MgAg2SnS4 (I-42m)

This crystal was built from MgAg2SnSe4 (I-42m; itself a constructed crystal) by replacing Se by S.

r2SCAN: meta-GGA DFT (our DFT code), gave the structure
HSE06: hybrid DFT (our DFT code), at the r2SCAN geometry

Computing times, on virtual CPUs of a shared AMD EPYC server
Method | k-points | One run
r2SCAN (our DFT code) | 5×5×5 | 52 s on 1 CPU
r2SCAN (VASP) | 5×5×5 | not given
TPSS (VASP) | 5×5×5 | not given
TASK (GPAW) | 5×5×5 | not given
HSEsol (VASP) | 3×3×3 | not given
HSE06 (our DFT code) | 3×3×3 | 80 s on 1 CPU
One run is the wall time to compute the 8-atom cell from scratch, at fixed geometry with those k-points, plus any analysis of its bands, orbitals and charges, which differs between methods. Semilocal runs correct the energies, forces and stresses of HSE06 (our DFT code) for a coarse k-mesh, and a single run's time leaves them out.

The formation energy's elemental references include the S8 molecule. For the thermal conductivity, force constants were fitted to randomly displaced supercells, with k-meshes of their own, for the phonons' Boltzmann equation with three-phonon, four-phonon and isotope scattering. The crystal is perfect, ordered and at its 0 K volume, and conduction and scattering by electrons are left out. With r2SCAN or PBEsol, half of about 90 measured crystals came within a fifth and nine in ten within a factor of 2, not counting the softest and most anharmonic, for which no value is given. Heat that tunnels between modes is added, by Wigner's formula. A learned potential lacks long-range dipole forces, and is typically 10 to 25% from DFT. The HSE06 k-mesh is coarse, which can put its gap about 0.05 eV off.

data_MgAg2SnS4
_symmetry_space_group_name_H-M 'I-42m'
_symmetry_Int_Tables_number 121
_cell_length_a 5.656
_cell_length_b 5.656
_cell_length_c 11.95
_cell_angle_alpha 90
_cell_angle_beta 90
_cell_angle_gamma 90
loop_
_atom_site_label
_atom_site_fract_x
_atom_site_fract_y
_atom_site_fract_z
Mg1 0 0 0
S1 0.2539 0.2539 0.1177
Ag1 0 0.5 0.25
Sn1 0 0 0.5

Property | r2SCAN | HSE06
Band gap (eV) | 0.97 | 1.64
Formation energy (eV/atom) | −0.674 | n/a
Volume per atom (Å³) | 23.89 | n/a
Mean lattice thermal conductivity at 300 K (W/(m K)) | 1.09 | n/a

In r2SCAN the gap is direct; the valence edge is mainly S p and Ag d; the conduction edge is mainly S s, Sn s and S p. The machine-learned potential PET-OMAD-S disagrees on the mean lattice thermal conductivity at 300 K, giving 1.53 W/(m K). PBEsol in our DFT code disagrees on the band gap, giving 0.42 eV.

At 0 K, r2SCAN finds no imaginary vibration at the zone centre.